Relaxed structures: Fm-3m VN(100) on Cmcm ZrSi2(010)

8 cells of VN(100) on 5 of ZrSi2(010), with [010] along [10-2]; the film is strained by +0.4% and −0.1% in the plane and +0.1% along its normal. The learned potential PET-MAD placed the film on the substrate, for up to three pairs of terminations. DFT then relaxed up to 6 Å on each side of the interface, with the rest of the substrate held and the rest of the film rigid, and the same atoms of each slab alone.

The interface (48 N, 40 Si, 48 V and 20 Zr atoms), relaxed in r2SCAN+rVV10:
156
Lattice="-7.3272 3.682 0 -3.6636 -7.3641 0 0 0 38.4" pbc="T T F"
Si -6.416 -5.528 6.626
Si -2.752 -5.528 6.626
Si -8.241 -3.681 6.627
Si -4.578 -3.681 6.627
Si -6.416 -1.846 6.626
Si -2.752 -1.846 6.626
Si -8.241 0.001 6.627
Si -4.578 0.001 6.627
Si -0.914 0.001 6.627
Si -6.416 1.836 6.626
Zr -4.581 -5.526 8.8
Zr -8.245 -1.844 8.8
Zr -4.581 -1.844 8.8
Zr -0.917 -1.844 8.8
Zr -4.581 1.838 8.8
Si -10.076 -3.684 9.542
Si -6.413 -3.684 9.542
Si -2.749 -3.684 9.542
Si -6.413 -0.002 9.542
Si -2.749 -0.002 9.542
Si -8.243 -3.682 11.1
Si -4.58 -3.682 11.1
Si -8.243 0 11.1
Si -4.58 0 11.1
Si -0.916 0 11.1
Zr -6.411 -5.523 11.895
Zr -2.748 -5.523 11.895
Zr -6.411 -1.841 11.895
Zr -2.748 -1.841 11.895
Zr -6.411 1.841 11.895
Si -4.58 -5.523 14.034
Si -10.075 -3.682 14.032
Si -6.411 -3.682 14.032
Si -2.748 -3.682 14.032
Si -8.243 -1.841 14.034
Si -4.58 -1.841 14.034
Si -0.916 -1.841 14.034
Si -6.411 0 14.032
Si -2.748 0 14.032
Si -4.58 1.841 14.034
Zr -8.26 -3.699 16.18
Zr -4.564 -3.663 16.177
Zr -8.252 0.008 16.16
Zr -4.58 -0.002 16.161
Zr -0.907 -0.007 16.167
Si -6.401 -5.521 16.96
Si -2.747 -5.515 16.96
Si -6.419 -1.837 16.968
Si -2.7 -1.817 17.049
Si -6.466 1.806 17.038
Si -4.557 -5.529 18.485
Si -8.263 -1.839 18.497
Si -4.579 -1.804 18.494
Si -4.579 1.802 18.479
Si -0.924 -1.844 18.763
Zr -9.961 -3.721 19.231
Zr -6.402 -3.682 19.221
Zr -2.87 -3.646 19.309
Zr -6.466 -0.122 19.288
Zr -2.707 0.117 19.282
N -9.965 -1.847 21.225
N -4.546 0.036 21.263
N -9.221 -4.487 21.352
N -6.333 -3.682 21.385
N -3.503 -3.012 21.377
N -7.124 -0.846 21.388
N -1.996 0.781 21.383
V -5.187 -1.831 21.546
V -4.506 -4.901 21.553
V -8.264 -2.865 21.579
V -3.714 1.833 21.608
V -3.831 -7.236 21.701
V -2.823 -1.169 21.703
V -8.829 0 21.685
V -6.299 1.147 21.687
N -8.201 1.857 21.675
V -6.351 -3.628 23.419
V -3.633 -2.829 23.437
V -9.958 -1.824 23.394
V -4.545 0.066 23.424
N -7.242 -5.501 23.539
N -4.528 -4.633 23.496
N -8.195 -2.81 23.524
N -5.406 -1.833 23.499
V -7.252 -1.01 23.49
V -1.798 0.9 23.474
V -5.432 2.72 23.511
N -10.902 -3.666 23.613
N -2.725 -0.921 23.611
N -9.099 -0.005 23.6
N -6.374 0.874 23.61
V -8.155 1.838 23.674
N -6.254 -3.67 25.526
N -3.556 -2.896 25.536
N -9.911 -1.821 25.527
N -4.585 0.088 25.544
V -3.683 -7.171 25.649
V -7.321 -5.376 25.637
V -4.45 -4.785 25.64
V -8.12 -2.921 25.638
V -5.231 -1.816 25.646
N -0.92 -1.723 25.642
N -7.205 -1.056 25.552
V -2.931 -1.01 25.642
V -8.894 0.032 25.617
V -6.565 0.838 25.628
N -1.88 0.879 25.551
N -5.532 2.724 25.564
V -5.444 -6.456 27.594
N -7.276 -5.536 27.594
V -9.108 -4.615 27.594
N -4.528 -4.615 27.594
N -10.94 -3.695 27.594
V -6.36 -3.695 27.594
N -8.192 -2.774 27.594
V -3.612 -2.774 27.594
V -10.024 -1.854 27.594
N -5.444 -1.854 27.594
V -7.276 -0.933 27.594
N -2.696 -0.933 27.594
N -9.108 -0.013 27.594
V -4.528 -0.012 27.594
N -6.36 0.908 27.594
V -8.192 1.828 27.594
N -5.441 -6.458 29.627
N -9.104 -4.617 29.627
N -6.356 -3.697 29.627
N -3.609 -2.776 29.627
N -10.02 -1.856 29.627
N -7.272 -0.935 29.627
N -4.525 -0.015 29.627
N -8.188 1.826 29.627
V -7.274 -5.539 29.737
V -4.526 -4.619 29.737
V -10.937 -3.698 29.737
V -8.19 -2.778 29.737
V -5.442 -1.857 29.737
V -2.694 -0.937 29.737
V -9.105 -0.016 29.737
V -6.358 0.904 29.737
V -5.444 -6.457 31.538
V -9.108 -4.616 31.538
V -6.36 -3.696 31.538
V -3.613 -2.775 31.538
V -10.024 -1.855 31.538
V -7.276 -0.934 31.538
V -4.529 -0.014 31.538
V -8.192 1.827 31.538
N -7.272 -5.535 31.784
N -4.524 -4.615 31.784
N -10.936 -3.694 31.784
N -8.188 -2.774 31.784
N -5.44 -1.854 31.784
N -2.692 -0.933 31.784
N -9.104 -0.012 31.784
N -6.356 0.908 31.784

The strained slab of Fm-3m VN(100) alone (48 N and 48 V atoms), relaxed in r2SCAN+rVV10:
96
Lattice="-7.3272 3.682 0 -3.6636 -7.3641 0 0 0 24" pbc="T T F"
N -3.724 -2.779 6.756
N -10.041 -1.83 6.767
N -4.557 0.012 6.76
N -5.567 2.746 6.763
N -5.489 -6.439 6.971
N -6.455 -3.691 6.968
N -0.967 -1.853 6.963
N -7.312 -0.913 6.967
V -3.636 -7.274 7.104
V -4.506 -4.619 7.108
V -1.951 -3.66 7.085
V -8.309 -2.862 7.104
V -5.447 -1.776 7.116
V -2.833 -0.996 7.116
V -6.332 0.899 7.085
V -3.778 1.856 7.108
V -2.847 -5.565 8.896
V -9.102 -4.568 8.895
V -3.637 -2.738 8.895
V -4.643 -0.029 8.897
N -4.618 -4.55 8.99
N -1.864 -3.742 8.968
N -8.272 -2.7 8.989
N -5.519 -1.873 9.009
N -2.761 -0.894 9.009
N -6.417 0.975 8.969
N -3.663 1.786 8.989
N -7.336 3.613 8.99
V -5.409 -6.405 9.102
V -6.533 -3.724 9.106
V -7.324 -0.836 9.093
V -8.283 1.751 9.095
N -3.625 -2.882 10.977
N -9.985 -1.827 10.986
V -9.011 0.041 11.043
N -4.655 0.117 10.977
V -6.596 0.876 11.045
N -5.621 2.744 10.985
V -3.753 -7.194 11.055
V -7.417 -5.338 11.053
V -4.524 -4.792 11.055
N -6.294 -3.646 11.063
V -8.189 -2.935 11.053
V -5.278 -1.781 11.113
N -0.997 -1.731 11.062
N -7.282 -1.034 11.062
V -3.001 -0.984 11.112
N -1.985 0.881 11.061
V -2.766 -5.524 13.034
N -4.598 -4.604 13.034
V -6.43 -3.683 13.034
N -1.85 -3.683 13.034
N -8.262 -2.763 13.034
V -3.682 -2.763 13.034
N -5.514 -1.842 13.034
V -0.934 -1.842 13.034
V -7.346 -0.922 13.034
N -2.766 -0.922 13.034
V -4.598 -0.001 13.034
N -0.018 -0.001 13.034
N -6.43 0.919 13.034
V -1.85 0.919 13.034
N -3.682 1.84 13.034
V -5.514 2.76 13.034
N -2.763 -5.526 15.067
N -6.426 -3.686 15.067
N -3.679 -2.765 15.067
N -0.931 -1.845 15.067
N -7.342 -0.924 15.067
N -4.594 -0.003 15.067
N -1.847 0.917 15.067
N -5.51 2.758 15.067
V -4.596 -4.607 15.177
V -1.848 -3.687 15.177
V -8.259 -2.766 15.177
V -5.511 -1.846 15.177
V -2.764 -0.925 15.177
V -0.016 -0.005 15.177
V -6.427 0.916 15.177
V -3.68 1.836 15.177
V -2.766 -5.525 16.978
V -6.43 -3.684 16.978
V -3.682 -2.764 16.978
V -0.935 -1.843 16.978
V -7.346 -0.923 16.978
V -4.598 -0.002 16.978
V -1.85 0.918 16.978
V -5.514 2.759 16.978
N -4.594 -4.604 17.224
N -1.846 -3.683 17.224
N -8.258 -2.763 17.224
N -5.51 -1.842 17.224
N -2.762 -0.922 17.224
N -0.014 -0.001 17.224
N -6.426 0.92 17.224
N -3.678 1.84 17.224

The interface (48 N, 40 Si, 48 V and 20 Zr atoms), relaxed in r2SCAN+rVV10:
156
Lattice="-7.3272 3.682 0 -3.6636 -7.3641 0 0 0 38.4" pbc="T T F"
Si -4.582 -5.525 6.548
Si -8.246 -1.843 6.548
Si -4.582 -1.843 6.548
Si -0.919 -1.843 6.548
Si -4.582 1.839 6.548
Zr -10.078 -3.683 7.137
Zr -6.414 -3.683 7.137
Zr -2.751 -3.683 7.137
Zr -6.414 -0.001 7.137
Zr -2.751 -0.001 7.137
Si -6.412 -5.522 9.251
Si -2.748 -5.522 9.251
Si -8.245 -3.681 9.254
Si -4.581 -3.681 9.254
Si -6.412 -1.84 9.251
Si -2.748 -1.84 9.251
Si -8.245 0.001 9.254
Si -4.581 0.001 9.254
Si -0.918 0.001 9.254
Si -6.412 1.842 9.251
Zr -4.58 -5.523 11.402
Zr -8.243 -1.841 11.402
Zr -4.58 -1.841 11.402
Zr -0.916 -1.841 11.402
Zr -4.58 1.841 11.402
Si -10.075 -3.682 12.197
Si -6.411 -3.682 12.197
Si -2.748 -3.682 12.197
Si -6.411 0 12.197
Si -2.748 0 12.197
Si -8.243 -3.682 13.738
Si -4.58 -3.682 13.738
Si -8.243 0 13.738
Si -4.58 0 13.738
Si -0.916 0 13.738
Zr -6.411 -5.523 14.533
Zr -2.748 -5.523 14.533
Zr -6.411 -1.841 14.533
Zr -2.748 -1.841 14.533
Zr -6.411 1.841 14.533
Si -4.571 -5.536 16.678
Si -10.078 -3.679 16.7
Si -6.421 -3.688 16.68
Si -2.749 -3.687 16.67
Si -8.248 -1.863 16.686
Si -4.577 -1.825 16.697
Si -0.928 -1.836 16.68
Si -6.392 0.01 16.689
Si -2.754 -0.01 16.703
Si -4.575 1.838 16.716
Zr -4.583 -3.673 18.732
Zr -8.246 -0.029 18.723
Zr -0.922 0.001 18.786
Zr -8.305 -3.687 18.911
Zr -4.523 -0.013 18.965
Si -6.375 -5.467 19.177
Si -6.478 1.784 19.25
Si -6.422 -1.86 19.395
Si -2.736 -5.33 19.954
Si -2.728 -2.116 19.965
N -8.619 -4.175 21.487
N -4.231 0.282 21.466
N -5.052 -6.141 21.701
V -6.993 -5.26 21.734
N -5.93 -3.419 21.736
N -3.178 -2.407 21.707
N -9.672 -1.483 21.712
V -5.229 -1.505 21.736
N -6.917 -0.497 21.737
V -4.341 -4.429 21.847
V -10.432 -3.575 21.766
V -7.591 -2.421 21.776
V -2.41 -0.355 21.822
V -5.899 1.335 21.753
N -7.813 2.21 21.76
V -8.53 0.493 21.864
V -8.72 -4.305 23.605
V -4.123 0.378 23.599
N -6.879 -5.149 23.739
N -10.54 -3.315 23.729
N -7.826 -2.437 23.729
N -5.017 -1.476 23.719
N -5.954 1.228 23.748
V -5.14 -6.103 23.771
N -4.171 -4.265 23.773
V -5.95 -3.254 23.78
V -3.183 -2.503 23.782
V -9.681 -1.409 23.784
V -6.872 -0.655 23.786
N -2.299 -0.603 23.756
N -8.674 0.357 23.785
V -7.683 2.196 23.811
N -8.596 -4.237 25.727
N -4.251 0.313 25.725
N -4.918 -6.077 25.775
V -6.81 -5.377 25.819
V -3.923 -4.21 25.795
V -10.456 -3.536 25.813
N -5.907 -3.466 25.786
V -7.598 -2.373 25.77
N -3.285 -2.296 25.774
N -9.567 -1.628 25.776
V -5.25 -1.549 25.782
N -6.943 -0.456 25.79
V -2.395 -0.378 25.816
V -8.935 0.283 25.773
V -6.036 1.453 25.814
N -7.929 2.155 25.792
V -5.052 -6.102 27.778
N -6.884 -5.182 27.778
V -8.716 -4.261 27.778
N -4.136 -4.261 27.778
N -10.548 -3.341 27.778
V -5.968 -3.341 27.778
N -7.8 -2.42 27.778
V -3.22 -2.42 27.778
V -9.632 -1.5 27.778
N -5.052 -1.5 27.778
V -6.884 -0.579 27.778
N -2.305 -0.579 27.778
N -8.716 0.341 27.778
V -4.136 0.341 27.778
N -5.968 1.262 27.778
V -7.8 2.182 27.778
N -5.049 -6.105 29.811
N -8.712 -4.264 29.811
N -5.965 -3.343 29.811
N -3.217 -2.422 29.811
N -9.628 -1.502 29.811
N -6.88 -0.581 29.811
N -4.133 0.339 29.811
N -7.796 2.18 29.811
V -6.882 -5.185 29.921
V -4.134 -4.265 29.921
V -10.545 -3.344 29.921
V -7.798 -2.424 29.921
V -5.05 -1.503 29.921
V -2.302 -0.583 29.921
V -8.713 0.338 29.921
V -5.966 1.258 29.921
V -5.053 -6.103 31.721
V -8.716 -4.262 31.721
V -5.968 -3.342 31.721
V -3.221 -2.421 31.721
V -9.632 -1.501 31.721
V -6.884 -0.58 31.721
V -4.137 0.34 31.721
V -7.8 2.181 31.721
N -6.88 -5.182 31.968
N -4.132 -4.261 31.968
N -10.544 -3.341 31.968
N -7.796 -2.42 31.968
N -5.048 -1.5 31.968
N -2.3 -0.579 31.968
N -8.712 0.341 31.968
N -5.964 1.262 31.968

The interface (48 N, 40 Si, 48 V and 20 Zr atoms), relaxed in r2SCAN+rVV10:
156
Lattice="-7.3272 3.682 0 -3.6636 -7.3641 0 0 0 38.4" pbc="T T F"
Zr -8.247 -3.683 6.584
Zr -4.583 -3.683 6.584
Zr -8.247 -0.001 6.584
Zr -4.583 -0.001 6.584
Zr -0.92 -0.001 6.584
Si -6.413 -5.526 6.922
Si -2.75 -5.526 6.922
Si -6.413 -1.844 6.922
Si -2.75 -1.844 6.922
Si -6.413 1.838 6.922
Si -4.581 -5.524 8.609
Si -8.244 -1.842 8.609
Si -4.581 -1.842 8.609
Si -0.917 -1.842 8.609
Si -4.581 1.84 8.609
Zr -10.076 -3.684 9.516
Zr -6.413 -3.684 9.516
Zr -2.749 -3.684 9.516
Zr -6.413 -0.002 9.516
Zr -2.749 -0.002 9.516
Si -6.411 -5.523 11.628
Si -2.748 -5.523 11.628
Si -8.243 -3.682 11.63
Si -4.58 -3.682 11.63
Si -6.411 -1.841 11.628
Si -2.748 -1.841 11.628
Si -8.243 0 11.63
Si -4.58 0 11.63
Si -0.916 0 11.63
Si -6.411 1.841 11.628
Zr -4.58 -5.523 13.766
Zr -8.243 -1.841 13.766
Zr -4.58 -1.841 13.766
Zr -0.916 -1.841 13.766
Zr -4.58 1.841 13.766
Si -10.075 -3.682 14.561
Si -6.411 -3.682 14.561
Si -2.748 -3.682 14.561
Si -6.411 0 14.561
Si -2.748 0 14.561
Si -8.245 -3.68 16.119
Si -4.575 -3.661 16.101
Si -8.254 0 16.1
Si -4.569 -0.012 16.102
Si -0.919 -0.013 16.093
Zr -6.391 -5.515 16.89
Zr -2.772 -5.528 16.896
Zr -6.42 -1.824 16.911
Zr -2.741 -1.836 16.895
Zr -6.406 1.817 16.876
Si -10.075 -3.757 18.968
Si -6.426 -3.631 19.019
Si -8.322 -1.861 19.019
Si -4.531 1.841 18.975
Si -4.593 -5.546 19.086
Si -2.695 -3.686 19.082
Si -4.563 -1.927 19.103
Si -6.41 -0.003 19.086
Si -2.831 0.028 19.06
Si -8.207 1.884 19.059
V -8.313 -3.765 20.842
V -9.118 -1.093 21.538
N -6.504 -4.681 21.626
N -10.031 -2.852 21.581
V -5.688 -2.906 21.635
V -3.677 0.921 21.638
N -5.519 1.843 21.572
V -7.346 2.788 21.605
V -4.527 -5.591 21.692
N -3.732 -3.795 21.736
V -2.825 -2.128 21.695
N -7.358 -1.981 21.661
N -4.631 -0.95 21.746
N -1.815 -0.056 21.731
V -6.354 -0.025 21.693
N -8.296 0.81 21.732
V -5.512 1.752 23.534
V -6.528 -4.614 23.637
V -10.133 -2.832 23.585
N -9.172 -1.038 23.642
N -7.347 2.662 23.642
N -4.623 -5.568 23.681
N -8.301 -3.763 23.66
V -3.586 -3.715 23.73
N -5.506 -2.839 23.658
V -7.351 -2.052 23.698
N -2.819 -1.848 23.651
N -6.489 -0.071 23.674
V -8.426 0.814 23.694
N -3.68 0.862 23.659
V -4.661 -0.89 23.76
V -1.77 -0.061 23.753
V -4.59 -5.834 25.647
V -6.25 -0.003 25.642
N -6.435 -4.824 25.696
N -3.826 -3.836 25.721
V -8.104 -3.701 25.711
V -5.734 -2.945 25.704
N -10.018 -2.801 25.68
V -2.734 -2.145 25.651
N -7.396 -1.802 25.71
N -4.59 -1.158 25.739
V -9.245 -0.813 25.73
N -2.006 -0.164 25.733
V -3.896 0.734 25.709
N -8.16 0.888 25.715
N -5.553 1.861 25.68
V -7.422 2.858 25.707
N -4.622 -5.616 27.701
V -6.454 -4.696 27.701
N -8.285 -3.775 27.701
V -3.706 -3.775 27.701
V -10.117 -2.855 27.701
N -5.538 -2.855 27.701
V -7.369 -1.934 27.701
N -2.79 -1.934 27.701
N -9.201 -1.014 27.701
V -4.622 -1.014 27.701
N -6.454 -0.093 27.701
V -1.874 -0.093 27.701
V -8.285 0.827 27.701
N -3.706 0.827 27.701
V -5.538 1.748 27.701
N -7.369 2.668 27.701
N -6.45 -4.698 29.734
N -3.702 -3.778 29.734
N -10.114 -2.857 29.734
N -7.366 -1.937 29.734
N -4.618 -1.016 29.734
N -1.87 -0.096 29.734
N -8.282 0.825 29.734
N -5.534 1.745 29.734
V -4.619 -5.62 29.844
V -8.283 -3.779 29.844
V -5.535 -2.858 29.844
V -2.788 -1.938 29.844
V -9.199 -1.018 29.844
V -6.451 -0.097 29.844
V -3.703 0.823 29.844
V -7.367 2.664 29.844
V -6.454 -4.697 31.644
V -3.706 -3.776 31.644
V -10.117 -2.856 31.644
V -7.37 -1.935 31.644
V -4.622 -1.015 31.644
V -1.874 -0.094 31.644
V -8.286 0.826 31.644
V -5.538 1.747 31.644
N -4.618 -5.616 31.89
N -8.281 -3.775 31.89
N -5.534 -2.855 31.89
N -2.786 -1.934 31.89
N -9.197 -1.014 31.89
N -6.45 -0.093 31.89
N -3.702 0.827 31.89
N -7.365 2.668 31.89
